Relaxed point defects in AlZn2SiPSe4 (C2221)

Each is one defect in a periodic cell, named by the atoms that it adds and removes. Nearby atoms may have rearranged, and its site needn't be the most stable one. Unless it was free, the lattice is the bulk crystal's, which may come from another functional.

One Zn vacancy (Al8P8Se32Si8Zn15, charge -1, atomic moments summing to 0.6 μB), relaxed in r2SCAN:
71
Lattice="11.0603 0 0 5.5301 0 10.6145 -2.7651 -13.8186 0" pbc="T T T"
Se 4.215 -8.424 0.016
P 1.316 0 0.002
Se -1.329 -8.337 0.057
Se 1.35 -11.116 0.19
Se 6.889 -11.107 0.206
Se 6.687 -5.482 0.239
Si 2.762 -12.548 1.323
Si 8.301 -12.54 1.329
Al 2.809 -6.961 1.31
Al 8.248 -6.945 1.342
Zn 0.007 -4.012 1.326
Zn 2.845 -1.308 1.267
Zn 8.217 -1.31 1.385
Se 4.358 -5.493 2.423
Se 4.166 -11.111 2.458
Se 9.716 -11.109 2.455
P 6.982 -13.816 2.647
Se 6.851 -8.42 2.63
Se 1.326 -8.349 2.601
P 1.467 -13.814 2.666
Se 9.588 -5.459 2.693
Se 1.428 -2.687 2.827
Se 6.894 -2.706 2.845
Zn 0.017 -12.523 3.977
Zn 5.528 -12.523 3.989
Zn 2.765 -9.799 3.989
Zn 8.333 -9.798 3.997
Al 5.556 -6.901 3.958
Al 11.061 -6.873 3.961
Si 5.586 -1.301 3.952
Si 11.067 -1.284 3.964
Se 4.121 -2.7 5.092
Se 9.666 -2.716 5.098
Se 12.568 -5.454 5.203
P 4.069 -13.809 5.323
Se 4.223 -8.338 5.348
Se 6.968 -5.46 5.274
P 12.376 -0.001 5.297
Se 9.782 -8.343 5.368
Se 1.357 -11.101 5.523
Se 6.902 -11.101 5.5
Si 2.771 -12.531 6.646
Si 8.295 -12.543 6.623
Al 2.765 -6.921 6.633
Al 8.294 -6.925 6.631
Zn 5.49 -4.006 6.645
Zn 11.099 -4.007 6.617
Zn 8.297 -1.303 6.632
Zn 13.829 -1.308 6.635
Se 9.696 -11.103 7.744
Se 4.172 -11.094 7.77
Se 6.816 -8.345 7.899
Se 12.37 -8.333 7.925
P 9.764 -0.002 7.943
P 1.454 -13.812 7.969
Se 9.616 -5.457 7.99
Se 4.026 -5.455 8.06
Se 6.929 -2.719 8.164
Se 12.473 -2.703 8.174
Zn 5.534 -12.536 9.27
Zn 11.05 -12.514 9.291
Zn 8.267 -9.809 9.261
Zn 13.82 -9.79 9.294
Al 5.531 -6.874 9.304
Al 11.032 -6.892 9.31
Si 5.529 -1.285 9.298
Si 11.012 -1.302 9.321
Se 9.705 -2.705 10.431
Se 15.17 -2.687 10.44
P 9.602 -13.808 10.602
Se 7.007 -5.468 10.575

One Al vacancy (Al7P8Se32Si8Zn16, charge -3), relaxed in r2SCAN:
71
Lattice="11.0603 0 0 5.5301 0 10.6145 -2.7651 -13.8186 0" pbc="T T T"
P -1.463 -13.804 0
P 4.083 -13.816 0
Se -1.137 -8.48 0.049
Se 4.202 -8.34 0.023
Se 1.358 -11.103 0.205
Se 6.915 -11.098 0.166
Zn 5.554 -4.177 1.232
Si 2.772 -12.53 1.331
Si 8.289 -12.51 1.325
Al 2.759 -6.936 1.327
Zn 2.766 -1.271 1.325
Zn 8.295 -1.318 1.327
Zn -0.019 -4.168 1.422
Se 4.176 -11.091 2.451
Se 9.667 -11.102 2.485
P 6.983 -13.815 2.643
Se 6.66 -8.474 2.602
Se 1.325 -8.345 2.635
P 1.458 -13.809 2.662
Se 4.043 -5.478 2.725
Se 9.581 -5.494 2.682
Se 1.427 -2.675 2.844
Se 6.912 -2.729 2.818
Zn 8.199 -9.626 3.929
Al 5.531 -6.99 3.938
Al 11.023 -6.782 3.911
Zn -0.023 -12.512 3.972
Zn 5.532 -12.505 3.97
Zn 2.799 -9.723 4.009
Si 5.54 -1.303 3.96
Si 11.067 -1.277 3.968
Se 4.14 -2.71 5.121
Se 9.663 -2.687 5.113
Se 6.971 -5.481 5.198
Se 9.795 -8.343 5.318
Se 12.545 -5.45 5.29
P 6.837 -0.005 5.288
P 12.365 -0.001 5.315
Se 1.364 -11.123 5.49
Se 6.914 -11.135 5.502
Se 4.183 -8.324 5.451
Si 2.768 -12.545 6.623
Si 8.294 -12.533 6.647
Al 8.324 -6.922 6.558
Zn 5.53 -4.132 6.633
Zn 11.064 -4.066 6.641
Zn 8.301 -1.29 6.631
Zn 13.818 -1.306 6.636
Al 2.723 -6.918 6.713
Se 4.143 -11.129 7.753
Se 9.699 -11.117 7.783
Se 6.872 -8.333 7.824
Se 12.317 -8.349 7.943
P 6.985 -13.811 7.977
Se 9.567 -5.452 7.976
P 4.222 -0.011 7.954
Se 4.084 -5.476 8.067
Se 6.927 -2.707 8.138
Se 12.463 -2.696 8.168
Zn 5.515 -12.493 9.292
Zn 11.083 -12.514 9.296
Zn 8.265 -9.725 9.266
Zn 13.919 -9.634 9.328
Al 5.518 -6.991 9.329
Si 5.53 -1.291 9.293
Si 11.051 -1.283 9.303
Al 11.091 -6.786 9.351
Se 9.638 -2.683 10.429
Se 15.22 -2.711 10.443
Se 7.006 -5.477 10.541
Se 12.535 -5.505 10.58

One Al vacancy (Al7P8Se32Si8Zn16, charge -2, atomic moments summing to 0.6 μB), relaxed in r2SCAN:
71
Lattice="11.0603 0 0 5.5301 0 10.6145 -2.7651 -13.8186 0" pbc="T T T"
P -1.458 -13.81 0.005
P 4.083 -13.811 0.001
Se 4.206 -8.354 0.033
Se 7.001 -5.591 0.034
Se -1.205 -8.393 0.079
Se 1.356 -11.104 0.196
Se 6.916 -11.093 0.171
Zn 5.542 -4.159 1.239
Si 2.769 -12.524 1.327
Si 8.292 -12.512 1.326
Al 2.756 -6.936 1.324
Zn 2.768 -1.285 1.327
Zn 8.299 -1.312 1.325
Zn -0.009 -4.158 1.415
Se 4.171 -11.091 2.461
Se 9.669 -11.095 2.483
P 6.985 -13.815 2.647
Se 1.316 -8.352 2.622
Se 6.714 -8.367 2.563
P 1.456 -13.807 2.658
Se 4.032 -5.464 2.722
Se 9.586 -5.535 2.657
Se 1.425 -2.692 2.847
Se 6.91 -2.728 2.812
Zn 8.204 -9.62 3.913
Al 11.037 -6.814 3.933
Zn -0.021 -12.511 3.975
Zn 5.531 -12.511 3.975
Zn 2.781 -9.732 4.008
Al 5.523 -6.946 3.952
Si 5.538 -1.297 3.96
Si 11.067 -1.284 3.965
Se 4.131 -2.707 5.115
Se 9.66 -2.709 5.096
Se 6.972 -5.465 5.221
Se 9.789 -8.35 5.333
Se 12.54 -5.458 5.281
P 6.838 -0.007 5.293
P 12.364 -0.007 5.314
Se 4.198 -8.331 5.425
Se 1.363 -11.123 5.5
Se 6.91 -11.116 5.487
Si 2.77 -12.544 6.632
Si 8.296 -12.527 6.635
Al 8.318 -6.928 6.574
Zn 5.526 -4.084 6.644
Zn 11.066 -4.054 6.634
Zn 8.3 -1.303 6.624
Zn 13.821 -1.309 6.642
Al 2.732 -6.928 6.695
Se 4.155 -11.121 7.758
Se 9.699 -11.111 7.775
Se 6.86 -8.335 7.842
Se 12.325 -8.362 7.925
Se 9.58 -5.456 7.984
P 4.222 -0.013 7.961
P 9.754 0 7.959
Se 4.073 -5.473 8.058
Se 6.936 -2.707 8.153
Se 12.468 -2.719 8.184
Zn 5.52 -12.513 9.282
Zn 11.083 -12.511 9.295
Zn 8.269 -9.735 9.264
Zn 13.922 -9.646 9.332
Al 5.52 -6.97 9.326
Al 11.068 -6.834 9.32
Si 5.531 -1.291 9.3
Si 11.058 -1.279 9.299
Se 9.648 -2.691 10.421
Se 15.22 -2.719 10.448
Se 7.012 -5.472 10.538

One Si vacancy (Al8P8Se32Si7Zn16, charge -4), relaxed in r2SCAN:
71
Lattice="11.0603 0 0 5.5301 0 10.6145 -2.7651 -13.8186 0" pbc="T T T"
P -1.585 -13.701 0.063
Se 6.718 -10.932 0.136
Se 4.202 -8.345 0.065
Se 1.36 -11.154 0.166
Si 2.762 -12.564 1.321
Al 8.303 -7.01 1.326
Al 2.758 -6.905 1.32
Zn 5.558 -3.99 1.315
Zn -0.022 -3.946 1.33
Zn 2.632 -1.206 1.255
Zn 8.43 -1.193 1.395
Se 4.165 -11.16 2.481
Se 9.898 -10.917 2.515
P 7.123 -13.703 2.596
Se 6.859 -8.393 2.639
Se 1.324 -8.329 2.597
P 4.192 -0.007 2.647
Se 4.103 -5.454 2.69
Se 9.599 -5.491 2.67
Se 6.951 -2.692 2.843
Se 1.375 -2.697 2.871
Zn -0.104 -12.448 3.908
Si 10.937 -1.229 3.923
Zn 5.613 -12.656 3.96
Zn 2.727 -9.865 3.967
Zn 8.407 -9.944 3.967
Al 5.553 -6.91 3.958
Al 11.045 -6.896 3.985
Si 5.519 -1.272 3.957
Se 9.649 -2.771 5.141
Se 4.096 -2.697 5.089
Se 12.51 -5.439 5.239
Se 4.21 -8.356 5.326
Se 6.973 -5.469 5.263
P 6.835 -0.026 5.313
P 12.343 -0.022 5.277
Se 9.738 -8.303 5.399
Se 1.375 -11.168 5.528
Se 6.871 -11.117 5.512
Si 8.28 -12.561 6.6
Al 2.757 -6.92 6.599
Zn 5.521 -3.987 6.603
Zn 8.294 -1.351 6.629
Zn 13.827 -1.239 6.636
Si 2.785 -12.561 6.664
Al 8.303 -6.906 6.661
Zn 11.062 -4.007 6.66
Se 9.688 -11.163 7.733
Se 4.2 -11.123 7.749
Se 6.855 -8.343 7.932
Se 12.389 -8.322 7.864
P 9.758 -0.03 7.946
Se 4.074 -5.459 7.974
P 4.25 -0.02 7.988
Se 9.619 -5.458 8.056
Se 6.937 -2.761 8.123
Se 12.496 -2.71 8.171
Zn 5.453 -12.664 9.306
Zn 8.328 -9.865 9.29
Zn 13.728 -9.946 9.295
Al 5.509 -6.887 9.292
Al 11.08 -6.925 9.288
Si 11.078 -1.274 9.3
Si 5.653 -1.221 9.348
Zn 11.165 -12.443 9.351
Se 9.662 -2.692 10.429
Se 15.201 -2.686 10.387
Se 4.211 -8.379 10.607
Se 12.53 -5.501 10.585
Se 6.952 -5.446 10.575
P 12.399 -0.002 10.612

One Si vacancy (Al8P8Se32Si7Zn16, charge -3, atomic moments summing to 0.6 μB), loosely relaxed in r2SCAN:
71
Lattice="11.0603 0 0 5.5301 0 10.6145 -2.7651 -13.8186 0" pbc="T T T"
P -1.578 -13.754 0.038
Se -1.327 -8.39 0.007
Se 6.741 -10.954 0.14
Se 4.202 -8.355 0.061
Se 1.327 -11.152 0.213
Zn 2.655 -1.22 1.238
Si 2.765 -12.565 1.323
Al 8.306 -6.988 1.32
Al 2.75 -6.925 1.315
Zn 5.565 -4.006 1.317
Zn -0.015 -3.948 1.335
Zn 8.446 -1.169 1.342
Se 9.564 -11.243 2.509
Se 4.179 -11.146 2.455
P 7.125 -13.705 2.644
Se 1.313 -8.354 2.619
Se 6.87 -8.386 2.633
P 4.19 -0.007 2.642
Se 4.089 -5.465 2.687
Se 9.597 -5.476 2.682
Se 6.968 -2.662 2.822
Se 1.398 -2.687 2.865
Zn -0.06 -12.461 3.948
Zn 5.614 -12.603 3.973
Zn 2.765 -9.862 3.97
Zn 8.385 -9.881 4.001
Al 5.55 -6.907 3.951
Al 11.055 -6.873 3.982
Si 5.538 -1.253 3.951
Si 11.012 -1.228 3.962
Se 4.124 -2.692 5.073
Se 9.665 -2.733 5.131
Se 6.988 -5.48 5.243
Se 12.521 -5.426 5.232
Se 4.214 -8.347 5.329
P 6.851 -0.002 5.306
P 12.382 -0.017 5.318
Se 9.747 -8.316 5.375
Se 1.366 -11.134 5.519
Se 6.872 -11.115 5.535
Si 8.292 -12.554 6.624
Al 2.761 -6.911 6.601
Zn 5.527 -4.015 6.589
Zn 8.298 -1.322 6.636
Si 2.776 -12.553 6.65
Al 8.297 -6.916 6.655
Zn 11.062 -4.01 6.657
Zn 13.85 -1.26 6.65
Se 4.185 -11.121 7.742
Se 9.682 -11.138 7.751
Se 6.853 -8.343 7.94
Se 12.388 -8.312 7.868
Se 4.079 -5.462 7.984
Se 9.602 -5.452 8.043
P 4.258 -0.02 7.977
P 9.748 -0.003 7.961
Se 6.949 -2.78 8.096
Se 12.486 -2.705 8.174
Zn 5.426 -12.641 9.31
Zn 11.169 -12.431 9.329
Zn 8.299 -9.867 9.316
Zn 13.708 -9.908 9.278
Al 5.509 -6.89 9.305
Al 11.064 -6.915 9.283
Si 11.076 -1.26 9.301
Si 5.664 -1.246 9.309
Se 9.681 -2.702 10.422
Se 15.215 -2.679 10.387
P 9.643 -13.798 10.598
Se 12.526 -5.498 10.569
Se 6.962 -5.448 10.577

One interstitial Se atom (Al8P8Se33Si8Zn16, charge -2), relaxed in r2SCAN:
73
Lattice="11.0603 0 0 5.5301 0 10.6145 -2.7651 -13.8186 0" pbc="T T T"
P 6.884 -0.056 0.047
P 1.242 -0.044 0.008
Se -1.566 -8.261 0.11
Se 6.85 -11.102 0.229
Se 1.009 -11.873 0.569
Al 2.67 -7.28 1.059
Si 8.271 -12.528 1.341
Zn 0.06 -4.093 1.294
Zn 8.322 -1.37 1.348
Al 8.199 -6.81 1.379
Zn 5.432 -4.066 1.39
Zn 2.79 -1.235 1.366
Si 2.776 -12.762 1.462
Se 4.12 -11.146 2.464
Se 9.617 -11.088 2.545
Se 3.971 -5.599 2.57
Se 6.799 -8.282 2.66
Se 9.65 -5.419 2.735
P 9.731 -0.011 2.662
Se 1.409 -2.706 2.845
P 4.268 -0.149 2.847
Se 1.331 -8.302 2.866
Se 6.913 -2.725 2.87
Zn 0.017 -12.523 3.979
Zn 5.497 -12.531 3.988
Zn 8.266 -9.672 4.034
Al 5.476 -6.796 3.971
Si 11.069 -1.283 3.963
Zn 2.808 -9.794 4.054
Al 11.147 -6.766 4.064
Si 5.545 -1.396 4.152
Se 6.965 -5.265 5.12
Se 9.656 -2.696 5.091
Se 4.117 -2.814 5.242
Se 9.809 -8.248 5.347
Se 12.627 -5.337 5.31
P 12.369 -0.005 5.298
Se 4.283 -8.335 5.374
P 6.861 -0.03 5.388
Se 1.384 -11.135 5.539
Se 6.873 -11.13 5.514
Al 8.377 -6.685 6.427
Si 8.291 -12.549 6.623
Al 2.875 -6.877 6.641
Zn 11.116 -3.938 6.617
Zn 13.824 -1.292 6.635
Si 2.772 -12.548 6.692
Zn 8.309 -1.347 6.678
Zn 5.521 -4.145 6.76
Se 6.957 -8.18 7.423
Se 9.717 -11.165 7.753
Se 4.145 -11.095 7.826
Se 12.402 -8.273 7.796
P 9.78 -0.037 7.946
Se 9.645 -5.321 7.96
P 4.198 -0.007 7.991
Se 4.218 -5.626 8.136
Se 6.921 -2.713 8.208
Se 12.486 -2.667 8.182
Zn 8.593 -9.303 8.858
Zn 5.466 -12.655 9.191
Al 11.242 -6.687 9.188
Zn 11.046 -12.523 9.34
Zn 13.733 -9.717 9.304
Si 5.466 -1.324 9.33
Si 11.07 -1.273 9.333
Al 5.803 -7.214 9.393
Se 15.157 -2.796 10.429
Se 9.634 -2.666 10.441
Se 6.955 -9.065 10.512
Se 10.155 -8.263 10.493
Se 7.053 -5.47 10.543
Se 12.583 -5.247 10.588

One interstitial Se atom (Al8P8Se33Si8Zn16, charge -1, atomic moments summing to 0.6 μB), relaxed in r2SCAN:
73
Lattice="11.0603 0 0 5.5301 0 10.6145 -2.7651 -13.8186 0" pbc="T T T"
P 1.261 -0.036 0.044
P 6.858 -0.034 0.047
Se -1.533 -8.288 0.111
Se 6.855 -11.101 0.231
Se 1.028 -11.647 0.627
Al 2.697 -7.295 1.09
Zn 0.061 -4.104 1.296
Zn 8.301 -1.364 1.345
Si 8.264 -12.526 1.362
Al 8.209 -6.826 1.379
Zn 5.438 -4.083 1.377
Zn 2.768 -1.291 1.38
Si 2.79 -12.705 1.48
Se 4.154 -11.131 2.471
Se 9.59 -11.092 2.581
Se 3.961 -5.61 2.567
Se 6.799 -8.295 2.652
Se 9.649 -5.433 2.733
P 9.726 -0.022 2.663
Se 1.321 -8.361 2.809
P 4.241 -0.116 2.809
Se 1.406 -2.73 2.863
Se 6.902 -2.73 2.863
Zn 0.005 -12.521 4.008
Zn 5.513 -12.541 4.004
Al 5.476 -6.806 3.963
Al 11.14 -6.803 4.034
Si 11.06 -1.292 3.972
Zn 2.815 -9.798 4.059
Zn 8.238 -9.68 4.062
Si 5.534 -1.378 4.113
Se 6.953 -5.27 5.116
Se 9.647 -2.695 5.106
Se 4.108 -2.79 5.211
Se 12.611 -5.371 5.283
P 12.363 -0.018 5.31
Se 4.287 -8.339 5.374
Se 9.795 -8.254 5.354
P 6.849 -0.027 5.375
Se 1.395 -11.131 5.543
Se 6.857 -11.124 5.544
Al 8.383 -6.659 6.429
Si 8.28 -12.557 6.626
Al 2.856 -6.891 6.625
Zn 11.123 -3.943 6.609
Si 2.778 -12.549 6.697
Zn 5.527 -4.098 6.736
Zn 8.31 -1.318 6.685
Zn 13.829 -1.292 6.65
Se 6.957 -8.148 7.474
Se 9.762 -11.189 7.709
Se 4.155 -11.097 7.838
Se 12.395 -8.279 7.81
Se 9.65 -5.313 7.968
P 4.214 -0.011 8.005
P 9.764 -0.006 7.989
Se 4.183 -5.587 8.098
Se 6.944 -2.716 8.213
Se 12.487 -2.671 8.192
Zn 8.704 -9.318 8.774
Al 11.241 -6.682 9.19
Zn 5.471 -12.609 9.271
Zn 11.058 -12.532 9.347
Zn 13.736 -9.73 9.296
Al 5.687 -7.164 9.345
Si 5.5 -1.32 9.333
Si 11.061 -1.281 9.333
Se 7.002 -9.172 10.38
Se 15.178 -2.776 10.437
Se 9.633 -2.684 10.444
Se 10.141 -8.269 10.493
Se 7.024 -5.551 10.54
Se 12.599 -5.263 10.586

One interstitial P atom (Al8P9Se32Si8Zn16, charge +1), loosely relaxed in r2SCAN:
73
Lattice="11.0603 0 0 5.5301 0 10.6145 -2.7651 -13.8186 0" pbc="T T T"
Se 6.92 -5.347 0.031
Se -1.296 -8.298 0.072
Se 4.242 -8.336 0.079
Se 1.428 -11.121 0.188
Se 6.891 -11.064 0.195
Si 2.905 -12.538 1.202
Si 8.271 -12.507 1.313
Al 8.254 -6.901 1.321
Zn -0.084 -4.118 1.344
Zn 8.36 -1.308 1.313
Al 2.768 -6.938 1.351
P 4.18 -2.168 1.487
Zn 1.997 -1.479 1.488
Zn 5.677 -4.085 1.757
Se 4.194 -11.113 2.434
Se 9.768 -11.142 2.386
P 4.493 -0.189 2.518
Se 1.286 -8.364 2.592
Se 6.834 -8.379 2.573
P 6.973 -13.797 2.66
Se 4.057 -5.551 2.835
Se 9.547 -5.484 2.752
Se 7.267 -2.716 3.023
Se 1.127 -2.872 3.126
Zn 0.02 -12.709 3.776
Zn 8.393 -9.725 3.903
Zn 5.59 -12.441 3.974
Zn 2.752 -9.786 3.953
Al 5.533 -6.995 4.043
Al 11.069 -6.887 3.995
Si 5.802 -1.294 4.065
Si 10.901 -1.285 4.105
Se 4.224 -2.661 5.011
P 9.602 -13.809 5.232
Se 1.357 -11.257 5.345
Se 6.982 -5.518 5.263
Se 12.537 -5.493 5.292
Se 9.605 -2.712 5.335
P 4.208 -13.739 5.367
Se 6.953 -10.981 5.422
Se 4.21 -8.452 5.414
Se 9.795 -8.352 5.378
Si 8.378 -12.388 6.513
Zn 13.893 -1.26 6.511
Si 2.804 -12.515 6.62
Zn 5.495 -4.087 6.594
Al 2.768 -6.976 6.662
Al 8.324 -6.934 6.656
Zn 11.125 -4.067 6.705
Zn 8.326 -1.232 6.752
Se 9.777 -11.021 7.725
P 7.114 -13.654 7.841
Se 4.181 -11.098 7.792
P 1.471 -13.798 7.897
Se 6.843 -8.334 7.933
Se 12.347 -8.345 7.957
Se 4.053 -5.464 8.022
Se 9.594 -5.438 8.055
Se 6.871 -2.703 8.101
Se 12.632 -2.679 8.064
Si 11.282 -1.112 9.032
Zn 11.142 -12.448 9.219
Si 5.489 -1.285 9.245
Zn 5.613 -12.524 9.279
Zn 8.342 -9.744 9.266
Zn 13.855 -9.736 9.31
Al 5.557 -6.841 9.309
Al 11.057 -6.84 9.336
Se 9.534 -2.266 9.884
Se 15.195 -2.727 10.409
P 9.756 -13.815 10.534
P 4.027 -13.79 10.57
Se 7.024 -5.412 10.603

One interstitial P atom (Al8P9Se32Si8Zn16, charge +3), loosely relaxed in r2SCAN:
73
Lattice="11.0603 0 0 5.5301 0 10.6145 -2.7651 -13.8186 0" pbc="T T T"
Se -1.344 -8.326 0.027
Se 4.224 -8.329 0.016
Se 1.343 -10.974 0.142
Se 6.936 -11.136 0.164
P 3.476 -0.495 0.555
Si 2.778 -12.399 1.234
Al 2.667 -6.966 1.209
Al 8.243 -6.901 1.278
Zn -0.085 -4.079 1.255
Zn 5.576 -4.01 1.297
Zn 8.3 -1.233 1.253
Si 8.322 -12.5 1.37
Se 4.178 -11.02 2.409
Se 9.708 -11.037 2.431
Se 6.782 -8.331 2.545
P 6.97 -13.791 2.633
P 1.431 -13.736 2.574
Se 1.245 -8.318 2.561
Se 4.083 -5.496 2.587
Se 1.313 -2.513 2.603
Se 9.519 -5.409 2.673
Se 6.932 -2.686 2.8
Zn -0.113 -12.482 3.943
Zn 5.511 -12.449 3.922
Zn 2.729 -9.736 3.927
Al 10.949 -6.882 3.894
Zn 2.635 -4.02 3.892
Si 5.524 -1.274 3.89
Zn 8.261 -9.719 3.95
Al 5.552 -6.898 4.001
Si 11 -1.262 3.988
Se 9.595 -2.705 5.061
P 4.017 -13.775 5.211
Se 6.99 -5.413 5.202
Se 4.163 -2.635 5.224
P 9.575 -13.809 5.284
Se 4.189 -8.321 5.326
Se 9.73 -8.319 5.348
Se 12.385 -5.466 5.319
Se 1.308 -11.107 5.404
Se 6.862 -11.058 5.456
Zn 8.255 -1.243 6.542
Si 2.723 -12.493 6.566
Si 8.277 -12.469 6.573
Al 8.263 -6.892 6.616
Al 2.772 -6.945 6.654
Zn 5.573 -4.139 6.69
Zn 10.942 -3.918 6.677
Zn 13.76 -1.199 6.7
Se 4.108 -11.008 7.638
Se 9.705 -11.075 7.707
P 6.927 -13.734 7.869
Se 6.792 -8.322 7.854
Se 12.302 -8.33 7.858
P 1.484 -13.776 7.96
Se 4.006 -5.422 8.016
Se 9.544 -5.398 8.021
Se 6.97 -2.687 8.098
Se 12.421 -2.666 8.157
Zn 5.531 -12.308 9.134
Zn 11.051 -12.475 9.246
Zn 8.308 -9.715 9.201
Zn 13.793 -9.728 9.24
Al 11.024 -6.841 9.248
Si 5.551 -1.308 9.238
Si 11.031 -1.161 9.201
Al 5.489 -6.875 9.256
Se 15.159 -2.672 10.351
Se 9.574 -2.592 10.44
P 4.129 -13.715 10.524
Se 6.956 -5.425 10.502
Se 12.494 -5.398 10.498
P 9.578 -13.764 10.571

One interstitial P atom (Al8P9Se32Si8Zn16, charge -1), loosely relaxed in r2SCAN:
73
Lattice="11.0603 0 0 5.5301 0 10.6145 -2.7651 -13.8186 0" pbc="T T T"
Se -1.232 -8.311 0.024
Se 1.25 -11.176 0.127
Se 7.065 -11.086 0.067
Se 4.226 -8.397 0.065
Si 2.639 -12.735 1.127
Si 8.337 -12.539 1.296
Al 2.776 -6.966 1.336
Al 8.364 -6.874 1.291
Zn 0.031 -4.018 1.285
Zn 5.516 -4.035 1.29
Zn 2.73 -1.373 1.258
Zn 8.265 -1.277 1.292
P 4.517 -11.848 1.566
Se 9.727 -11.115 2.452
P 7.004 -13.813 2.622
Se 1.262 -8.356 2.606
Se 6.964 -8.266 2.598
P 4.138 -0.069 2.591
Se 4.085 -5.487 2.694
Se 9.621 -5.401 2.679
Se 1.431 -2.752 2.83
Se 6.916 -2.714 2.819
Se 4.556 -10.301 3.182
Zn -0.014 -12.555 3.944
Zn 5.441 -12.507 3.87
Si 5.488 -1.295 3.914
Si 11.091 -1.281 3.929
Zn 8.307 -9.821 3.991
Al 5.559 -6.876 3.987
Al 11.035 -6.865 3.96
Zn 2.587 -9.579 4.249
Se 9.632 -2.694 5.031
Se 4.123 -2.734 5.086
P 4.014 -13.793 5.208
Se 12.51 -5.439 5.21
Se 7.031 -5.454 5.257
P 12.396 -0.036 5.298
Se 9.782 -8.365 5.353
Se 6.964 -11.192 5.507
Se 1.252 -11.138 5.534
Se 4.216 -8.174 5.517
Zn 10.995 -4.073 6.539
Zn 8.251 -1.261 6.515
Si 2.721 -12.55 6.595
Si 8.344 -12.569 6.649
Al 8.302 -6.967 6.623
Zn 5.556 -4.019 6.608
Zn 13.839 -1.326 6.618
Al 2.742 -6.784 6.717
Se 4.205 -11.146 7.64
Se 9.709 -11.131 7.819
Se 6.855 -8.375 7.909
Se 12.399 -8.325 7.911
P 9.737 -0.065 7.879
P 1.429 -13.817 7.961
Se 9.594 -5.497 7.993
Se 12.45 -2.828 8.035
Se 4.104 -5.358 8.076
Se 6.955 -2.679 8.102
Si 11.007 -1.441 9.139
Zn 5.502 -12.577 9.194
Zn 2.917 -9.746 9.2
Si 5.522 -1.286 9.246
Zn 8.274 -9.856 9.332
Al 5.584 -6.85 9.256
Al 11.048 -6.912 9.3
Zn 10.988 -12.536 9.371
Se 9.599 -2.812 10.35
Se 15.191 -2.705 10.393
Se 12.514 -5.462 10.537
P 12.27 -0.222 10.451
Se 7.046 -5.461 10.559
P 6.842 -0.031 10.569

One interstitial P atom (Al8P9Se32Si8Zn16, charge -3), loosely relaxed in r2SCAN:
73
Lattice="11.0603 0 0 5.5301 0 10.6145 -2.7651 -13.8186 0" pbc="T T T"
Se 3.927 -8.353 0.131
P 1.356 -0.086 0.071
Se 1.276 -11.138 0.213
P 6.378 -12.227 0.646
Al 8.131 -7.442 1.064
Zn 8.592 -0.804 1.081
Si 2.705 -12.592 1.298
Zn 5.618 -4.09 1.321
Zn 2.779 -1.434 1.336
Al 2.653 -6.844 1.378
Zn 10.907 -4.082 1.4
Si 8.261 -12.759 1.459
Se 4.075 -11.155 2.514
Se 9.663 -11.16 2.474
Se 9.465 -5.673 2.556
P 4.172 -0.06 2.644
Se 1.262 -8.32 2.661
Se 4.105 -5.452 2.725
Se 6.964 -2.64 2.759
Se 6.806 -8.37 2.901
Se 1.388 -2.807 2.873
P 9.877 -0.201 2.932
Si 5.53 -1.346 3.916
Zn -0.045 -12.579 3.977
Zn 5.553 -12.59 3.953
Zn 2.723 -9.772 4.005
Al 10.972 -6.844 3.96
Zn 8.327 -9.869 4.056
Al 5.571 -6.8 4.083
Si 11.131 -1.453 4.2
Se 12.468 -5.349 5.15
Se 4.11 -2.734 5.094
Se 9.663 -2.886 5.235
Se 7.064 -5.374 5.317
P 6.815 -0.06 5.251
Se 9.777 -8.373 5.367
Se 4.219 -8.291 5.355
P 12.433 -0.083 5.43
Se 1.329 -11.184 5.516
Se 6.89 -11.19 5.533
Al 2.79 -6.763 6.484
Si 2.751 -12.624 6.596
Zn 5.562 -3.952 6.632
Zn 8.268 -1.342 6.566
Si 8.286 -12.606 6.678
Al 8.377 -6.916 6.65
Zn 13.858 -1.396 6.728
Zn 11.021 -4.214 6.787
Se 12.466 -8.287 7.522
Se 4.189 -11.24 7.722
Se 9.639 -11.116 7.784
Se 6.833 -8.309 7.805
P 9.683 -0.074 7.938
Se 4.085 -5.364 7.97
P 4.249 -0.061 7.957
Se 9.732 -5.719 8.166
Se 12.427 -2.779 8.218
Se 6.96 -2.689 8.167
Zn 3.003 -9.505 8.925
Zn 11.039 -12.563 9.194
Al 5.653 -6.745 9.207
Zn 5.509 -12.598 9.327
Zn 8.166 -9.794 9.278
Si 10.938 -1.377 9.294
Si 5.552 -1.285 9.339
Al 11.298 -7.381 9.463
Se 9.606 -2.873 10.416
Se 15.158 -2.659 10.434
Se 4.554 -8.343 10.485
P 12.21 -0.061 10.519
Se 12.441 -9.381 10.613
Se 12.53 -5.631 10.568
Se 7.001 -5.303 10.591
